Relaxed structures from a DFT study of anatase TiO2 with 2 Pb for Ti and 2 O vacancies in 8 formula units; lowest arrangement found, stress-free

They can include metastable forms, forms that only their symmetry keeps from distorting, and reference structures, such as a clean host or a free molecule. Many lattices were held, and may come from another functional. Learned potentials proposed many of the starting structures, and made any amorphous part.

A crystal, started in the anatase structure (PbTi3O7), relaxed in PBEsol with the lattice free:
{"group": "P-1", "cell": {"a": 5.295, "b": 5.562, "c": 10.893, "alpha": 91.92, "beta": 96.53, "gamma": 94.28}, "sites": [["O", "2i", 0.0602, 0.6753, 0.4437], ["O", "2i", 0.0914, 0.6901, 0.7529], ["O", "2i", 0.2077, 0.9113, 0.9963], ["O", "2i", 0.2137, 0.9369, 0.2398], ["O", "2i", 0.2907, 0.3829, 0.0767], ["O", "2i", 0.4307, 0.858, 0.5774], ["O", "2i", 0.4465, 0.38, 0.6501], ["Pb", "2i", 0.4601, 0.2601, 0.886], ["Ti", "2i", 0.0765, 0.1531, 0.1203], ["Ti", "2i", 0.1977, 0.5915, 0.6139], ["Ti", "2i", 0.3516, 0.8503, 0.3908]]}

A crystal, started in the anatase structure (PbTi3O7), relaxed in r2SCAN+rVV10 with the lattice free:
{"group": "P-1", "cell": {"a": 5.118, "b": 5.502, "c": 10.794, "alpha": 93.88, "beta": 96.62, "gamma": 93.0}, "sites": [["O", "2i", 0.0139, 0.7021, 0.459], ["O", "2i", 0.1124, 0.6416, 0.7614], ["O", "2i", 0.1648, 0.9507, 0.2444], ["O", "2i", 0.2163, 0.9082, 0.0007], ["O", "2i", 0.2936, 0.3905, 0.0733], ["O", "2i", 0.426, 0.8703, 0.582], ["O", "2i", 0.4937, 0.6033, 0.3553], ["Pb", "2i", 0.44, 0.2616, 0.8772], ["Ti", "2i", 0.0672, 0.1683, 0.1186], ["Ti", "2i", 0.2161, 0.5827, 0.6133], ["Ti", "2i", 0.3109, 0.8637, 0.3947]]}

A crystal, started in the anatase structure (PbTi3O7), relaxed in r2SCAN+rVV10 with the lattice free:
{"group": "P-1", "cell": {"a": 4.975, "b": 5.308, "c": 10.502, "alpha": 98.09, "beta": 92.21, "gamma": 90.02}, "sites": [["O", "2i", 0.0553, 0.2513, 0.5037], ["O", "2i", 0.1263, 0.9642, 0.2511], ["O", "2i", 0.1518, 0.5967, 0.752], ["O", "2i", 0.2245, 0.9008, 0.999], ["O", "2i", 0.2775, 0.4035, 0.0754], ["O", "2i", 0.4113, 0.6005, 0.392], ["O", "2i", 0.419, 0.9039, 0.6], ["Pb", "2i", 0.44, 0.258, 0.8648], ["Ti", "2i", 0.0477, 0.1827, 0.1204], ["Ti", "2i", 0.2488, 0.9427, 0.4108], ["Ti", "2i", 0.2668, 0.5666, 0.5931]]}

A crystal, started in the anatase structure (PbTi3O7), relaxed in LDA with the lattice free:
{"group": "P-1", "cell": {"a": 5.16, "b": 5.483, "c": 10.794, "alpha": 92.69, "beta": 96.68, "gamma": 93.78}, "sites": [["O", "2i", 0.0389, 0.6889, 0.45], ["O", "2i", 0.099, 0.6705, 0.7575], ["O", "2i", 0.1945, 0.9417, 0.2406], ["O", "2i", 0.2129, 0.9104, 0.9992], ["O", "2i", 0.2936, 0.3874, 0.0741], ["O", "2i", 0.4316, 0.8608, 0.5788], ["O", "2i", 0.4709, 0.3872, 0.6489], ["Pb", "2i", 0.4492, 0.2608, 0.8817], ["Ti", "2i", 0.0725, 0.1596, 0.1187], ["Ti", "2i", 0.2048, 0.5887, 0.614], ["Ti", "2i", 0.3337, 0.8557, 0.3919]]}
